Relaxed structures from a DFT study of these cases:
- an As dangling bond (backed by two Ga) with added H near the interface of Al2O3 on As-terminated GaAs(001)
- an As dangling bond (backed by two Ga) near the interface of Al2O3 on As-terminated GaAs(001)

They can include metastable forms and reference structures, such as a clean host or a free molecule. Learned potentials proposed many of the starting structures, and made any amorphous part.

A periodic cell (Al56As56Ga48H5O78, charge -1), relaxed in r2SCAN:
243
Lattice="11.3358 0 0 0 11.3358 0 -0.0883 -0.3394 31.3893" pbc="T T T"
As 9.658 3.466 0.036
As 3.637 3.552 0.26
As 1.107 6.556 0.262
As 7.559 7.345 0.261
As 0.985 0.444 0.405
H 0.046 5.502 0.528
As 10.262 10.049 0.488
As 4.912 10.179 0.708
As 6.613 0.627 0.888
Ga 8.587 5.313 1.324
Ga 11.26 2.497 1.547
Ga 5.411 2.7 1.712
Ga 2.716 5.311 1.677
Ga 0.001 8.155 1.757
Ga 5.933 8.213 1.845
Ga 2.825 11.104 1.824
Ga 8.597 10.946 2.03
As 7.085 4.049 2.931
As 4.258 6.78 3.029
As 1.337 3.872 3.137
As 9.863 6.697 3.09
As 1.482 9.533 3.195
As 4.161 1.209 3.263
As 9.971 1.177 3.252
As 7.176 9.561 3.447
Ga 8.466 2.673 4.448
Ga 11.295 5.318 4.537
Ga 5.665 5.361 4.469
Ga 2.876 8.11 4.587
Ga 0.043 10.993 4.601
Ga 5.572 11.029 4.59
Ga 2.738 2.572 4.665
Ga 8.578 8.046 4.702
As 6.837 1.399 5.743
As 9.882 3.932 6.019
As 4.216 4.015 5.986
As 1.435 6.69 5.986
As 7.059 6.687 6.041
As 10.037 9.496 6.041
As 4.242 9.57 6.042
As 1.412 1.064 6.07
H 7.854 0.431 6.647
Ga 11.3 2.474 7.437
Ga 5.58 2.607 7.425
Ga 0.083 8.097 7.439
Ga 5.68 8.152 7.445
Ga 2.818 5.346 7.46
Ga 8.486 5.306 7.472
Ga 2.833 10.98 7.479
Ga 8.739 10.756 7.657
As 4.281 1.083 8.856
As 1.408 3.882 8.866
As 7.077 3.887 8.89
As 9.936 6.729 8.863
As 4.255 6.751 8.886
As 1.435 9.536 8.896
As 7.101 9.502 8.939
As 9.977 1.059 8.958
Ga 2.842 2.474 10.291
Ga 8.489 2.465 10.318
Ga -0.013 5.293 10.283
Ga 5.68 5.335 10.299
Ga 2.849 8.147 10.328
Ga 8.524 8.087 10.336
Ga 0.042 10.939 10.342
Ga 5.708 11.015 10.295
As 1.455 1.026 11.717
As 4.255 3.93 11.703
As 9.867 3.93 11.723
As 1.409 6.694 11.715
As 9.902 9.539 11.748
As 4.274 9.602 11.701
As 7.114 1.056 11.767
As 7.111 6.695 11.771
Ga 11.281 2.433 13.02
Ga 5.71 2.557 13.113
Ga 11.289 8.064 13.126
Ga 5.709 8.201 13.088
Ga 2.822 5.3 13.163
Ga 2.881 10.99 13.169
Ga 8.52 10.958 13.222
Ga 8.476 5.295 13.271
As 1.377 3.761 14.447
As 4.295 1.179 14.509
As 4.306 6.8 14.509
As 1.407 9.477 14.472
As 9.975 1.078 14.552
As 7.056 9.528 14.628
As 7.054 3.868 14.711
As 9.928 6.713 14.687
Ga 11.247 5.022 15.925
Ga 2.848 8.163 15.936
Ga 0.132 10.961 15.91
Ga 5.685 11.118 15.93
Ga 2.817 2.484 15.997
Ga 5.501 5.299 16.036
Ga 8.554 2.41 16.102
Ga 8.553 8.213 16.136
As 1.94 6.048 17.031
As 9.595 10.136 17.154
As 3.715 10.19 17.171
As 1.866 0.606 17.4
As 10.131 3.587 17.523
As 3.717 4.328 17.453
As 7.048 6.689 17.517
As 7.06 1.005 17.57
H 5.963 2.093 17.737
H 1.456 6.275 18.449
Al 8.695 5.21 18.602
Al 10.029 9.845 19.429
Al 4.229 10.268 19.524
O 9.729 6.115 19.703
Al 6.382 7.397 19.735
O 10.889 8.332 19.974
O 5.056 8.738 20.036
O 5.293 0.3 20.103
O 8.397 10.137 20.125
O 8.172 4.344 20.162
O 2.22 7.498 20.247
O 2.561 10.317 20.194
Al 7.259 0.134 20.288
O 2.705 1.991 20.28
Al 1.46 0.575 20.438
O 5.462 3.254 20.429
Al 1.176 9.08 20.412
O 0.051 10.658 20.419
O 5.109 6.264 20.457
O 8.241 1.611 20.574
Al 4.423 1.802 20.586
O 0.239 1.967 20.619
O 0.34 4.633 20.638
Al 3.926 7.56 20.721
Al 7.228 3.076 20.827
O 2.825 4.685 20.821
Al 1.531 5.915 20.799
O 7.734 7.748 20.799
Al 9.874 4.762 20.941
Al 9.582 7.425 20.932
Al 1.514 3.269 20.965
Al 4.576 4.704 21.141
Al 9.967 1.666 21.303
Al 7.856 9.245 21.868
O 9.678 3.275 22.083
O 7.19 10.93 22.119
O 9.725 6.062 22.185
O 9.59 8.91 22.156
O 1.046 9.06 22.186
O 1.746 0.629 22.306
O 4.372 1.719 22.355
Al 10.915 10.129 22.414
O 10.128 0.408 22.508
O 1.307 6.371 22.519
O 3.742 7.728 22.454
O 6.992 2.919 22.602
O 1.454 3.445 22.91
O 4.835 4.55 22.855
O 4.133 10.265 22.928
Al 3.383 0.407 23.038
Al 2.049 7.914 23.041
O 6.655 8.533 23.159
Al 4.915 8.829 23.272
Al 8.552 3.07 23.435
Al 5.429 2.618 23.455
Al 1.313 1.802 23.609
Al 1.291 5.066 23.724
Al 7.492 0.233 23.755
Al 9.522 5.945 23.913
O 8.615 1.554 24.243
O 11.179 10.33 24.214
O 5.988 0.953 24.357
O 8.472 4.524 24.371
O 8.737 7.408 24.449
O 2.725 1.14 24.514
Al 10.02 0.411 24.578
Al 4.583 5.078 24.593
O 2.744 5.624 24.596
O 8.631 10.418 24.56
O -0.064 1.795 24.652
O 11.082 5.383 24.66
O 2.036 8.496 24.689
Al 6.715 7.68 24.811
O 4.921 3.337 24.949
O 4.902 8.258 24.939
O 6.268 5.949 25.012
Al 9.099 8.896 25.348
Al 0.753 9.524 25.433
Al 7.483 4.915 25.842
Al 3.462 9.022 25.824
Al 5.588 0.389 25.997
O 4.233 10.613 25.952
Al 2.834 0.568 26.212
O 7.535 8.535 26.239
O 10.7 8.752 26.314
Al 2.721 6.047 26.399
O 1.896 10.363 26.407
O 10.258 0.492 26.525
Al -0.065 1.976 26.454
O 4.148 5.065 26.485
Al 10.804 5.14 26.507
O 8.971 5.652 26.601
Al 4.714 3.406 26.729
O 4.444 1.541 26.831
O 1.683 1.902 26.811
O 6.977 0.09 26.91
O 6.544 3.844 26.949
O 10.568 3.483 26.962
O 1.125 5.619 26.965
O 3.149 7.7 26.976
Al 7.656 8.394 27.961
Al 11.066 8.688 28.153
Al 10.278 0.28 28.313
O 3.734 3.178 28.414
Al 8.812 5.688 28.385
O 7.367 6.727 28.451
Al 6.919 0.154 28.629
Al 1.715 2.378 28.56
O 10.532 5.542 28.64
O 9.335 8.592 28.612
Al 4.429 1.424 28.746
O 11.162 1.768 28.674
Al 6.804 3.591 28.727
O 1.018 7.634 28.693
O 0.179 10.341 28.686
Al 2.944 7.728 28.776
O 8.471 4.047 28.87
Al 1.027 5.752 28.918
O 5.124 -0.203 28.984
O 2.654 0.901 29.013
O 6.223 1.956 28.974
O 8.736 -0.046 29.123
Al 10.507 3.539 29.058
O 1.029 3.899 29.134
O 2.889 5.905 29.056
O 6.979 9.505 29.168
O 4.81 7.775 29.29
O 5.648 4.863 29.379
O 2.958 9.451 29.369
Al 3.892 4.51 29.632
Al 1.759 10.766 29.572
Al 6.08 6.57 29.736
Al 4.812 9.548 29.703
Al 8.65 9.644 30.023
H 6.933 0.495 30.835

A periodic cell (Al56As56Ga48H5O78, net moment 1 μB), relaxed in r2SCAN:
243
Lattice="11.3358 0 0 0 11.3358 0 -0.0883 -0.3394 31.3893" pbc="T T T"
As 9.666 3.442 0.04
As 3.661 3.544 0.277
As 1.117 6.537 0.266
As 7.527 7.235 0.305
As 1.11 0.503 0.396
H 0.061 5.476 0.523
As 10.275 10.049 0.494
As 4.92 10.149 0.717
As 6.602 0.601 0.911
Ga 8.596 5.25 1.372
Ga 11.289 2.48 1.527
Ga 5.418 2.678 1.737
Ga 2.722 5.294 1.684
Ga 11.319 8.135 1.729
Ga 5.924 8.164 1.852
Ga 2.866 11.066 1.864
Ga 8.599 10.915 2.024
As 7.103 3.971 3.005
As 1.339 3.857 3.142
As 4.255 6.75 3.054
As 9.864 6.681 3.094
As 10.006 1.15 3.215
As 1.48 9.501 3.182
As 4.189 1.188 3.312
As 7.165 9.531 3.436
Ga 8.544 2.605 4.481
Ga 11.291 5.308 4.535
Ga 5.697 5.355 4.481
Ga 2.862 8.091 4.588
Ga 0.047 10.966 4.574
Ga 5.585 10.984 4.634
Ga 2.71 2.533 4.669
Ga 8.578 8.037 4.69
As 7.318 0.916 5.828
As 9.882 3.939 6.036
As 4.202 4 5.972
As 1.41 6.693 5.993
As 7.045 6.706 6.047
As 10.012 9.511 6.026
As 1.371 1.058 6.072
As 4.21 9.557 6.054
H 6.626 1.825 6.86
Ga 0.05 8.111 7.446
Ga 11.284 2.489 7.451
Ga 8.468 5.329 7.46
Ga 2.796 5.356 7.47
Ga 5.653 8.162 7.454
Ga 8.605 10.898 7.457
Ga 2.787 10.978 7.464
Ga 5.332 2.818 7.726
As 4.193 1.064 8.915
As 9.892 1.074 8.892
As 1.381 3.9 8.871
As 9.905 6.748 8.862
As 4.224 6.772 8.89
As 1.398 9.551 8.895
As 7.08 9.581 8.863
As 7.069 3.961 8.95
Ga 2.774 2.504 10.339
Ga 8.463 2.469 10.33
Ga 11.293 5.32 10.287
Ga 5.636 5.4 10.346
Ga 2.811 8.168 10.332
Ga 8.493 8.158 10.292
Ga 5.697 11.024 10.306
Ga 11.3 10.957 10.3
As 1.377 1.034 11.701
As 4.224 3.954 11.714
As 9.838 3.952 11.714
As 1.381 6.713 11.717
As 4.244 9.621 11.693
As 9.868 9.564 11.74
As 7.086 1.075 11.774
As 7.093 6.767 11.755
Ga 11.24 2.457 13.028
Ga 5.682 2.58 13.119
Ga 11.261 8.089 13.12
Ga 5.681 8.239 13.098
Ga 2.794 5.325 13.175
Ga 2.837 11.013 13.152
Ga 8.494 10.977 13.23
Ga 8.448 5.337 13.254
As 1.351 3.779 14.44
As 4.256 1.2 14.49
As 4.286 6.825 14.506
As 1.381 9.499 14.464
As 9.946 1.097 14.554
As 7.033 9.554 14.634
As 7.032 3.902 14.691
As 9.903 6.738 14.675
Ga 11.222 5.045 15.915
Ga 2.829 8.191 15.931
Ga 0.112 10.981 15.911
Ga 5.657 11.15 15.918
Ga 2.79 2.504 15.994
Ga 5.484 5.325 16.033
Ga 8.527 2.438 16.09
Ga 8.534 8.232 16.14
As 1.913 6.077 17.012
As 3.702 10.211 17.164
As 9.579 10.153 17.154
As 1.849 0.622 17.397
As 3.693 4.354 17.44
As 7.031 1.042 17.55
As 10.123 3.595 17.505
As 7.046 6.693 17.513
H 5.936 2.131 17.713
H 1.432 6.315 18.426
Al 8.696 5.211 18.6
Al 10.029 9.846 19.428
Al 4.235 10.266 19.519
O 9.736 6.112 19.697
Al 6.387 7.398 19.733
O 10.893 8.332 19.961
O 5.059 8.735 20.025
O 5.306 0.294 20.101
O 8.395 10.135 20.121
O 8.181 4.339 20.157
O 2.226 7.492 20.239
O 2.565 10.313 20.183
Al 7.26 0.128 20.311
O 2.716 1.985 20.272
Al 1.468 0.571 20.435
O 5.471 3.251 20.424
Al 1.181 9.074 20.404
O 0.056 10.656 20.418
O 5.118 6.26 20.452
O 8.246 1.604 20.569
Al 4.433 1.799 20.584
O 0.249 1.963 20.616
O 0.35 4.63 20.63
Al 3.932 7.555 20.716
Al 7.237 3.073 20.823
O 2.836 4.681 20.814
Al 1.542 5.91 20.799
O 7.742 7.744 20.796
Al 9.883 4.759 20.935
Al 9.591 7.422 20.925
Al 1.525 3.265 20.956
Al 4.587 4.702 21.139
Al 9.976 1.661 21.298
Al 7.865 9.234 21.872
O 9.687 3.271 22.076
O 7.201 10.92 22.127
O 9.737 6.059 22.179
O 9.601 8.906 22.15
O 1.056 9.054 22.179
O 1.761 0.621 22.299
O 4.386 1.71 22.352
O 3.754 7.721 22.449
Al 10.927 10.124 22.407
O 10.135 0.402 22.506
O 1.319 6.367 22.517
O 7.004 2.913 22.599
O 1.472 3.441 22.901
O 4.847 4.547 22.853
O 4.151 10.255 22.925
Al 3.398 0.395 23.033
Al 2.062 7.911 23.036
O 6.671 8.523 23.163
Al 4.929 8.816 23.272
Al 8.564 3.065 23.431
Al 5.442 2.609 23.452
Al 1.334 1.798 23.598
Al 1.307 5.059 23.716
Al 7.508 0.226 23.761
Al 9.537 5.942 23.907
O 8.629 1.55 24.243
O 11.197 10.329 24.207
O 6.002 0.945 24.358
O 8.49 4.519 24.37
O 2.738 1.129 24.509
O 8.753 7.402 24.456
Al 10.037 0.408 24.564
O -0.049 1.797 24.634
Al 4.599 5.071 24.589
O 2.758 5.617 24.593
O 8.648 10.412 24.566
O 11.098 5.375 24.656
O 2.052 8.492 24.686
Al 6.732 7.672 24.818
O 4.936 3.331 24.945
O 4.918 8.249 24.941
O 6.284 5.941 25.018
Al 9.114 8.889 25.355
Al 0.77 9.523 25.426
Al 7.502 4.906 25.839
Al 3.479 9.011 25.822
Al 5.604 0.375 25.993
O 4.244 10.604 25.954
Al 2.847 0.558 26.208
O 7.555 8.52 26.257
O 10.72 8.751 26.313
Al -0.039 1.98 26.426
Al 2.734 6.038 26.391
O 1.905 10.358 26.412
O 10.289 0.498 26.52
O 4.157 5.054 26.487
Al 10.821 5.13 26.495
O 8.99 5.637 26.609
Al 4.731 3.397 26.722
O 4.466 1.532 26.828
O 1.701 1.902 26.801
O 6.991 0.067 26.909
O 6.562 3.832 26.945
O 10.596 3.476 26.968
O 1.138 5.615 26.967
O 3.165 7.688 26.976
Al 7.685 8.384 27.981
Al 11.098 8.686 28.146
Al 10.315 0.29 28.302
O 3.746 3.159 28.418
Al 8.834 5.665 28.392
O 7.403 6.719 28.482
Al 6.942 0.148 28.625
Al 1.741 2.373 28.55
O 9.371 8.598 28.616
Al 4.451 1.405 28.731
O 11.195 1.766 28.698
Al 6.824 3.572 28.718
O 10.551 5.523 28.661
O 1.04 7.625 28.698
O 0.201 10.339 28.696
Al 2.966 7.714 28.774
O 8.49 4.025 28.874
Al 1.046 5.743 28.915
O 5.149 -0.223 28.986
O 2.679 0.885 28.986
O 6.243 1.937 28.974
O 8.768 -0.023 29.112
Al 10.537 3.532 29.056
O 1.059 3.893 29.141
O 2.91 5.897 29.07
O 7.032 9.502 29.201
O 4.842 7.766 29.291
O 5.66 4.841 29.366
O 2.98 9.435 29.374
Al 3.907 4.493 29.628
Al 1.789 10.757 29.558
Al 6.095 6.542 29.74
Al 4.825 9.536 29.707
Al 8.718 9.683 29.993
H 6.892 0.462 30.85

A periodic cell (Al56As56Ga48H5O78, charge -1), relaxed in r2SCAN:
243
Lattice="11.3358 0 0 0 11.3358 0 -0.0883 -0.3394 31.3893" pbc="T T T"
As 9.626 3.46 0.029
As 3.628 3.533 0.246
As 1.119 6.533 0.259
As 7.547 7.306 0.281
As 0.848 0.387 0.366
H 0.056 5.475 0.504
As 10.3 10.015 0.545
As 4.852 10.144 0.746
As 6.556 0.577 0.921
Ga 8.579 5.283 1.372
Ga 11.165 2.504 1.604
Ga 2.712 5.277 1.686
Ga 5.349 2.662 1.755
Ga 0.037 8.084 1.804
Ga 5.924 8.188 1.889
Ga 2.749 11.058 1.874
Ga 8.559 10.909 2.095
As 7.06 3.979 2.968
As 4.244 6.747 3.047
As 1.314 3.855 3.133
As 9.849 6.676 3.1
As 1.453 9.494 3.241
As 4.128 1.151 3.285
As 9.935 1.153 3.276
As 7.125 9.554 3.493
Ga 8.463 2.642 4.527
Ga 5.649 5.323 4.496
Ga 11.305 5.325 4.545
Ga 2.702 2.533 4.649
Ga 2.897 8.099 4.63
Ga 0.004 10.968 4.633
Ga 8.543 8.029 4.687
Ga 5.748 11.232 4.803
As 4.2 3.945 5.986
As 9.908 3.974 6.007
As 1.422 6.693 6.004
As 7.03 6.675 6.046
As 9.958 9.5 6.046
As 4.26 9.588 6.013
As 1.38 1.048 6.079
As 7.347 1.391 6.323
H 8.298 2.249 7.32
Ga 11.264 2.475 7.44
Ga 0.034 8.102 7.448
Ga 5.619 8.145 7.433
Ga 5.563 2.574 7.486
Ga 2.805 5.31 7.46
Ga 8.46 5.295 7.473
Ga 2.817 10.939 7.461
Ga 8.537 10.895 7.483
As 9.906 1.042 8.906
As 4.215 1.068 8.87
As 1.378 3.873 8.867
As 7.035 3.924 8.923
As 4.219 6.739 8.883
As 9.898 6.73 8.863
As 1.4 9.53 8.89
As 7.058 9.527 8.879
Ga 2.8 2.469 10.302
Ga 8.459 2.469 10.29
Ga 11.292 5.295 10.277
Ga 5.649 5.359 10.313
Ga 2.811 8.14 10.315
Ga 8.486 8.127 10.302
Ga -0.02 10.942 10.297
Ga 5.671 11.009 10.275
As 1.398 1.016 11.7
As 7.085 1.054 11.748
As 4.227 3.931 11.703
As 9.838 3.926 11.713
As 1.38 6.691 11.713
As 9.873 9.544 11.739
As 4.241 9.597 11.689
As 7.083 6.732 11.76
Ga 11.248 2.434 13.014
Ga 5.684 2.552 13.099
Ga 11.258 8.066 13.113
Ga 5.678 8.214 13.088
Ga 2.842 10.988 13.147
Ga 2.794 5.295 13.159
Ga 8.449 5.309 13.246
Ga 8.489 10.964 13.207
As 1.349 3.756 14.443
As 9.945 1.079 14.547
As 4.263 1.176 14.493
As 4.28 6.8 14.504
As 1.378 9.477 14.466
As 7.031 9.535 14.626
As 7.031 3.871 14.691
As 9.904 6.71 14.677
Ga 11.222 5.02 15.918
Ga 2.822 8.161 15.927
Ga 0.108 10.964 15.902
Ga 5.657 11.121 15.918
Ga 2.794 2.482 15.989
Ga 5.48 5.296 16.023
Ga 8.53 2.417 16.089
Ga 8.532 8.212 16.122
As 1.915 6.045 17.028
As 9.577 10.131 17.149
As 3.694 10.186 17.164
As 1.845 0.602 17.401
As 3.698 4.325 17.445
As 10.114 3.58 17.519
As 7.039 6.682 17.509
As 7.038 1.006 17.562
H 5.942 2.093 17.744
H 1.429 6.261 18.45
Al 8.69 5.209 18.595
Al 10.036 9.838 19.416
Al 4.236 10.261 19.509
O 9.732 6.113 19.695
Al 6.393 7.392 19.726
O 10.899 8.327 19.967
O 5.066 8.733 20.027
O 5.299 0.29 20.098
O 8.408 10.134 20.124
O 8.174 4.346 20.164
O 2.233 7.497 20.239
O 2.57 10.312 20.188
Al 7.266 0.131 20.272
O 2.718 1.99 20.27
Al 1.471 0.572 20.41
O 5.47 3.248 20.426
Al 1.188 9.075 20.4
O 0.057 10.653 20.416
O 5.123 6.257 20.455
O 8.25 1.608 20.565
Al 4.434 1.795 20.577
O 0.251 1.964 20.609
O 0.348 4.631 20.628
Al 3.939 7.553 20.712
Al 7.236 3.071 20.82
O 2.835 4.684 20.811
Al 1.541 5.913 20.782
O 7.743 7.747 20.795
Al 1.526 3.268 20.947
Al 9.88 4.76 20.929
Al 9.59 7.422 20.924
Al 4.586 4.699 21.136
Al 9.977 1.664 21.288
Al 7.868 9.245 21.859
O 9.689 3.272 22.073
O 7.199 10.927 22.113
O 9.734 6.058 22.178
O 9.602 8.907 22.153
O 1.06 9.056 22.176
O 1.761 0.622 22.287
O 4.39 1.702 22.349
O 3.76 7.717 22.446
Al 10.93 10.129 22.392
O 10.137 0.408 22.499
O 1.32 6.367 22.506
O 7.002 2.908 22.598
O 1.472 3.444 22.894
O 4.844 4.538 22.852
O 4.143 10.248 22.939
Al 3.394 0.391 23.021
Al 2.066 7.909 23.024
O 6.676 8.529 23.162
Al 4.934 8.814 23.267
Al 8.563 3.065 23.424
Al 5.441 2.602 23.451
Al 1.335 1.799 23.582
Al 7.508 0.228 23.747
Al 1.302 5.062 23.707
Al 9.531 5.939 23.904
O 8.631 1.551 24.236
O 11.203 10.338 24.194
O 6.009 0.941 24.367
O 8.484 4.516 24.369
Al 10.042 0.413 24.549
O 2.738 1.13 24.499
O 8.743 7.397 24.452
O -0.042 1.803 24.624
Al 4.595 5.062 24.588
O 2.754 5.612 24.588
O 8.65 10.416 24.556
O 11.094 5.378 24.651
O 2.054 8.486 24.676
Al 6.734 7.668 24.815
O 4.931 3.321 24.946
O 4.921 8.242 24.936
O 6.28 5.936 25.017
Al 9.109 8.891 25.339
Al 0.774 9.522 25.406
Al 7.495 4.899 25.842
Al 3.481 9.007 25.811
O 4.25 10.598 25.946
Al 5.611 0.369 26.005
Al 2.855 0.553 26.192
O 7.558 8.53 26.253
O 10.72 8.746 26.287
Al -0.03 1.985 26.416
Al 2.73 6.034 26.386
O 1.911 10.352 26.395
O 10.29 0.506 26.501
O 4.152 5.046 26.482
Al 10.814 5.132 26.495
O 8.982 5.638 26.604
Al 4.722 3.388 26.726
O 4.457 1.518 26.838
O 1.707 1.884 26.81
O 6.988 0.062 26.937
O 10.594 3.475 26.951
O 6.551 3.827 26.95
O 1.135 5.613 26.959
O 3.164 7.687 26.965
Al 7.69 8.404 27.981
Al 11.101 8.678 28.112
Al 10.316 0.303 28.277
O 3.743 3.158 28.412
Al 8.823 5.675 28.389
O 7.392 6.736 28.46
Al 1.732 2.371 28.56
O 10.544 5.527 28.644
O 9.386 8.592 28.608
Al 6.934 0.134 28.657
O 11.194 1.772 28.683
Al 6.811 3.574 28.729
O 1.035 7.623 28.676
O 0.187 10.335 28.65
Al 4.438 1.401 28.755
Al 2.957 7.714 28.761
O 8.479 4.033 28.862
Al 1.041 5.744 28.91
O 5.131 -0.237 28.995
O 6.23 1.935 28.986
O 8.793 -0.003 29.116
O 2.654 0.889 29.051
Al 10.528 3.537 29.063
O 1.049 3.897 29.133
O 2.906 5.899 29.053
O 7.085 9.529 29.216
O 4.83 7.79 29.287
O 5.657 4.86 29.372
O 2.936 9.434 29.369
Al 3.901 4.496 29.628
Al 1.739 10.747 29.559
Al 6.096 6.569 29.735
Al 4.752 9.549 29.749
Al 8.773 9.705 29.971
H 6.864 0.389 30.852

A periodic cell (Al56As56Ga48H5O78, charge -1), relaxed in r2SCAN:
243
Lattice="11.3358 0 0 0 11.3358 0 -0.0883 -0.3394 31.3893" pbc="T T T"
As 9.626 3.477 0.042
As 3.646 3.542 0.262
As 1.125 6.543 0.261
As 7.546 7.323 0.305
As 0.879 0.416 0.378
H 0.058 5.487 0.498
As 10.332 10.035 0.552
As 4.864 10.17 0.733
As 6.575 0.604 0.91
Ga 8.582 5.292 1.405
Ga 11.16 2.535 1.632
Ga 2.708 5.286 1.694
Ga 5.391 2.692 1.758
Ga 0.046 8.079 1.816
Ga 5.902 8.195 1.88
Ga 2.763 11.033 1.891
Ga 8.583 10.956 2.083
As 7.077 3.989 3.009
As 4.24 6.757 3.048
As 1.315 3.866 3.149
As 9.849 6.684 3.117
As 4.137 1.18 3.281
As 9.943 1.174 3.301
As 1.45 9.496 3.252
As 7.151 9.555 3.45
Ga 5.643 5.34 4.51
Ga 8.412 2.583 4.592
Ga 11.275 5.304 4.578
Ga 2.876 8.088 4.634
Ga 0.004 10.973 4.649
Ga 2.717 2.56 4.675
Ga 8.559 8.055 4.711
Ga 5.621 11.059 4.68
As 7.057 1.142 6.044
As 9.857 3.937 6.047
As 4.213 3.963 5.995
As 1.399 6.697 6.013
As 7.031 6.707 6.035
As 1.391 1.067 6.068
As 9.935 9.545 6.056
As 4.225 9.579 6.05
Ga 11.308 2.5 7.455
Ga 5.625 2.556 7.461
Ga 2.81 5.328 7.476
Ga 8.463 5.352 7.484
Ga 0.016 8.136 7.458
Ga 5.654 8.165 7.467
Ga 2.81 10.994 7.499
Ga 8.492 11.013 7.463
As 9.984 1.024 8.854
As 4.223 1.107 8.876
As 1.372 3.917 8.888
As 6.997 4.006 8.866
As 9.914 6.746 8.879
As 4.212 6.772 8.887
As 1.411 9.537 8.892
As 7.075 9.573 8.874
H 7.12 1.139 8.961
Ga 8.073 2.093 9.925
Ga 2.789 2.489 10.301
Ga 11.219 5.253 10.348
Ga 5.632 5.393 10.32
Ga 2.795 8.142 10.341
Ga 8.48 8.146 10.292
Ga 0.002 10.941 10.309
Ga 5.687 11.05 10.29
As 9.679 3.812 11.586
As 1.381 1.05 11.708
As 4.226 3.943 11.705
As 1.355 6.684 11.711
As 4.227 9.609 11.684
As 9.865 9.562 11.739
As 7.087 6.747 11.758
As 7.048 1.032 11.86
Ga 11.178 2.499 12.961
Ga 5.674 2.582 13.142
Ga 11.253 8.077 13.114
Ga 5.666 8.226 13.082
Ga 2.832 11.003 13.143
Ga 2.78 5.304 13.163
Ga 8.498 5.275 13.186
Ga 8.498 10.966 13.255
As 1.326 3.758 14.426
As 4.242 1.191 14.507
As 4.274 6.809 14.504
As 1.37 9.495 14.466
As 9.96 1.104 14.551
As 7.023 9.53 14.639
As 7.041 3.907 14.695
As 9.891 6.713 14.661
Ga 11.216 5.035 15.904
Ga 2.814 8.173 15.922
Ga 0.104 10.981 15.906
Ga 5.65 11.132 15.918
Ga 2.767 2.494 15.991
Ga 5.476 5.307 16.023
Ga 8.53 2.434 16.085
Ga 8.53 8.206 16.118
As 1.905 6.057 17.026
As 9.575 10.131 17.143
As 3.688 10.195 17.165
As 1.837 0.61 17.418
As 3.687 4.337 17.44
As 10.117 3.594 17.516
As 7.037 6.688 17.512
As 7.042 1.013 17.563
H 5.946 2.097 17.759
H 1.417 6.269 18.45
Al 8.696 5.223 18.589
Al 10.049 9.846 19.405
Al 4.247 10.271 19.501
O 9.739 6.128 19.69
Al 6.407 7.405 19.724
O 10.915 8.338 19.968
O 5.082 8.748 20.03
O 5.306 0.3 20.096
O 8.425 10.147 20.126
Al 7.279 0.145 20.249
O 8.184 4.36 20.165
O 2.25 7.514 20.237
O 2.585 10.324 20.191
O 2.73 2.007 20.265
Al 1.482 0.586 20.385
O 5.481 3.26 20.423
Al 1.203 9.089 20.397
O 0.067 10.665 20.415
O 5.137 6.27 20.458
O 8.263 1.62 20.561
Al 4.445 1.806 20.569
O 0.262 1.978 20.602
O 0.359 4.646 20.622
Al 3.955 7.566 20.709
Al 7.247 3.082 20.813
O 2.846 4.7 20.806
Al 1.551 5.929 20.766
O 7.755 7.761 20.797
Al 1.537 3.283 20.934
Al 9.891 4.772 20.918
Al 9.602 7.435 20.919
Al 4.596 4.71 21.128
Al 9.989 1.677 21.279
Al 7.884 9.263 21.85
O 9.703 3.284 22.068
O 7.208 10.941 22.107
O 9.748 6.07 22.172
O 9.616 8.92 22.155
O 1.075 9.071 22.174
O 1.771 0.634 22.276
O 4.402 1.711 22.343
O 3.777 7.729 22.445
Al 10.945 10.144 22.379
O 10.149 0.423 22.497
O 1.334 6.382 22.496
O 7.013 2.922 22.593
O 4.852 4.545 22.848
O 1.486 3.457 22.884
Al 3.401 0.402 23.011
Al 2.081 7.923 23.015
O 4.145 10.256 22.967
O 6.693 8.545 23.166
Al 4.951 8.824 23.266
Al 5.451 2.617 23.442
Al 8.575 3.078 23.415
Al 1.347 1.812 23.564
Al 7.518 0.241 23.738
Al 1.317 5.074 23.69
Al 9.545 5.95 23.895
O 8.641 1.565 24.232
O 11.214 10.35 24.187
O 6.02 0.953 24.364
O 8.501 4.526 24.366
Al 10.052 0.427 24.53
O 2.745 1.144 24.492
O 8.758 7.406 24.456
O -0.03 1.818 24.609
Al 4.608 5.074 24.581
O 11.109 5.387 24.644
O 2.765 5.621 24.581
O 8.661 10.432 24.555
O 2.066 8.491 24.673
Al 6.75 7.681 24.814
O 4.952 3.335 24.944
O 4.937 8.251 24.937
O 6.295 5.948 25.015
Al 9.124 8.906 25.332
Al 0.787 9.534 25.395
Al 7.509 4.909 25.835
Al 3.495 9.017 25.803
Al 5.623 0.381 25.999
O 4.262 10.609 25.955
Al 2.865 0.562 26.182
O 7.578 8.539 26.258
O 10.735 8.763 26.285
Al -0.013 2.001 26.391
Al 2.739 6.048 26.373
O 1.92 10.364 26.39
O 10.309 0.528 26.501
O 4.159 5.058 26.479
Al 10.832 5.137 26.48
O 9 5.642 26.605
Al 4.736 3.403 26.721
O 4.468 1.533 26.834
O 1.716 1.89 26.814
O 7 0.077 26.932
O 10.62 3.484 26.954
O 6.564 3.847 26.954
O 1.146 5.628 26.959
O 3.176 7.697 26.963
Al 7.716 8.418 27.985
Al 11.122 8.699 28.106
Al 10.336 0.328 28.273
O 3.763 3.171 28.415
Al 8.842 5.678 28.386
O 7.423 6.752 28.48
Al 1.736 2.379 28.561
O 9.411 8.615 28.614
Al 6.95 0.15 28.65
Al 4.451 1.414 28.747
O 11.21 1.788 28.716
Al 6.822 3.588 28.73
O 10.558 5.533 28.663
O 1.05 7.638 28.676
O 0.203 10.356 28.657
Al 2.971 7.724 28.757
O 8.491 4.041 28.868
Al 1.055 5.757 28.907
O 5.147 -0.223 28.989
O 6.243 1.948 28.985
O 8.811 0.022 29.112
O 2.668 0.904 29.059
Al 10.548 3.551 29.077
O 1.071 3.912 29.139
O 2.921 5.913 29.067
O 7.111 9.549 29.219
O 4.85 7.806 29.283
O 5.671 4.876 29.385
O 2.952 9.446 29.367
Al 3.914 4.506 29.632
Al 1.757 10.76 29.559
Al 6.114 6.586 29.739
Al 4.767 9.563 29.737
Al 8.802 9.735 29.965
H 6.872 0.422 30.841
